Relaxed structures: P3m1 CuScS2(11-20) on I41/amd ZrSiO4(100)

1 cell of CuScS2(11-20) on 1 of ZrSiO4(100), with [0001] along [001]; the film is strained by +2.4% and +0.1% in the plane and −0.8% along its normal. The learned potential PET-MAD placed the film on the substrate, for up to three pairs of terminations. DFT then relaxed up to 6 Å on each side of the interface, with the rest of the substrate held and the rest of the film rigid, and the same atoms of each slab alone.

The interface (12 Cu, 48 O, 24 S, 12 Sc, 12 Si and 12 Zr atoms), relaxed in r2SCAN+rVV10:
120
Lattice="5.9897 0 0 0 6.6055 0 0 0 56" pbc="T T F"
O 4.749 3.301 7.489
O 5.731 6.604 7.487
O 3.387 1.187 8.533
O 1.107 2.111 8.531
Si 5.958 3.301 8.546
O 1.106 4.492 8.53
O 3.385 5.413 8.53
Si 4.524 6.603 8.547
Zr 3.065 3.301 8.708
Zr 1.425 6.603 8.707
O 4.981 3.302 9.895
O 5.503 6.604 9.894
O 2.592 3.302 10.745
O 1.899 6.604 10.745
Zr 5.971 0 11.958
O 4.055 1.22 11.965
O 0.436 2.082 11.965
Si 1.505 3.302 11.962
Zr 4.512 3.303 11.958
O 0.436 4.522 11.966
O 4.056 5.385 11.966
Si 2.987 6.604 11.961
O 1.922 0 13.18
O 2.571 3.303 13.18
O 5.565 0 14.046
O 4.917 3.303 14.046
Zr 1.497 0 15.264
Si 4.492 0 15.264
O 3.419 1.218 15.264
O 1.073 2.085 15.264
Si 0 3.303 15.264
Zr 2.995 3.303 15.264
O 1.073 4.521 15.264
O 3.419 5.387 15.264
O 5.565 0 16.483
O 4.917 3.303 16.483
O 1.922 0 17.349
O 2.571 3.303 17.349
Zr 0 0 18.567
Si 2.995 0 18.567
O 4.068 1.218 18.567
O 0.424 2.085 18.567
Si 1.497 3.303 18.567
Zr 4.492 3.303 18.567
O 0.424 4.521 18.567
O 4.068 5.387 18.567
O 1.922 0 19.785
O 2.571 3.303 19.785
O 5.565 0 20.652
O 4.917 3.303 20.652
O 3.414 1.218 21.845
Si 4.478 6.605 21.846
Zr 1.505 0.001 21.865
O 1.057 2.083 21.88
Zr 2.973 3.298 21.888
Si 5.97 3.3 21.886
O 1.054 4.521 21.893
O 3.417 5.383 21.86
O 5.558 0.008 23.065
O 4.873 3.285 23.094
O 1.96 0.02 23.929
O 2.561 3.291 23.976
Zr 5.965 0.006 25.069
O 0.452 2.054 25.136
O 0.344 4.481 25.086
Si 1.499 3.32 25.242
Zr 4.464 3.318 25.185
O 4.101 5.453 25.246
O 4.008 1.241 25.271
Si 2.928 6.604 25.257
O 1.677 6.365 26.298
O 2.653 3.569 26.379
S 0.243 3.12 27.961
Sc 1.927 5.084 28.104
S 3.398 0.578 28.301
Cu 4.369 2.461 28.85
Sc 1.662 1.756 29.781
S 0.408 6.142 29.806
S 3.193 3.948 29.985
Cu 4.159 6.035 30.091
S 0.305 2.823 31.727
S 3.144 0.631 31.809
Cu 4.045 2.742 31.825
Sc 1.614 5.029 31.786
Sc 1.6 1.706 33.616
S 3.157 3.922 33.616
S 0.258 6.127 33.614
Cu 3.986 6.098 33.614
S 3.157 0.619 35.463
S 0.258 2.825 35.461
Cu 3.986 2.796 35.462
Sc 1.6 5.008 35.463
Sc 1.6 1.706 37.31
S 3.157 3.922 37.311
S 0.258 6.127 37.309
Cu 3.986 6.098 37.309
S 3.157 0.619 39.158
S 0.258 2.825 39.156
Cu 3.986 2.796 39.157
Sc 1.6 5.008 39.158
Sc 1.6 1.706 41.005
S 3.157 3.922 41.006
S 0.258 6.127 41.004
Cu 3.986 6.098 41.004
S 3.157 0.619 42.853
S 0.258 2.825 42.851
Cu 3.986 2.796 42.852
Sc 1.6 5.008 42.853
Sc 1.606 1.713 44.63
S 3.125 3.921 44.681
S 0.287 6.134 44.704
Cu 4.021 6.067 44.68
S 0.221 2.884 46.466
S 3.197 0.593 46.559
Cu 3.949 2.843 46.58
Sc 1.567 5.068 46.718
Cu 4.293 5.63 47.873
Sc 1.62 1.755 48.081
S 3.029 3.821 48.435
S 0.319 6.319 48.507

The strained slab of P3m1 CuScS2(11-20) alone (12 Cu, 24 S and 12 Sc atoms), relaxed in r2SCAN+rVV10:
48
Lattice="5.9897 0 0 0 6.6055 0 0 0 33.6" pbc="T T F"
S 0.335 2.996 6.538
S 3.054 0.501 6.601
Sc 1.648 5.035 6.954
Cu 4.303 2.292 7.15
Sc 1.586 1.743 8.327
Cu 3.976 6.11 8.438
S 3.22 3.872 8.475
S 0.242 6.15 8.568
S 3.155 0.592 10.345
S 0.303 2.808 10.33
Cu 4.034 2.737 10.356
Sc 1.641 4.986 10.406
Sc 1.623 1.68 12.18
S 3.179 3.897 12.181
S 0.28 6.102 12.178
Cu 4.008 6.073 12.179
S 3.179 0.594 14.028
S 0.28 2.799 14.026
Cu 4.008 2.771 14.027
Sc 1.623 4.983 14.028
Sc 1.623 1.68 15.875
S 3.179 3.897 15.876
S 0.28 6.102 15.873
Cu 4.008 6.073 15.874
S 3.179 0.594 17.723
S 0.28 2.799 17.721
Cu 4.008 2.771 17.722
Sc 1.623 4.983 17.723
Sc 1.623 1.68 19.57
S 3.179 3.897 19.57
S 0.28 6.102 19.568
Cu 4.008 6.073 19.569
S 3.179 0.594 21.418
S 0.28 2.799 21.416
Cu 4.008 2.771 21.416
Sc 1.623 4.983 21.418
Sc 1.629 1.687 23.195
S 3.147 3.895 23.245
Cu 4.044 6.041 23.245
S 0.309 6.109 23.268
S 0.243 2.858 25.031
S 3.22 0.568 25.123
Cu 3.972 2.818 25.145
Sc 1.59 5.042 25.282
Cu 4.315 5.605 26.438
Sc 1.642 1.73 26.645
S 3.052 3.796 27
S 0.341 6.294 27.072
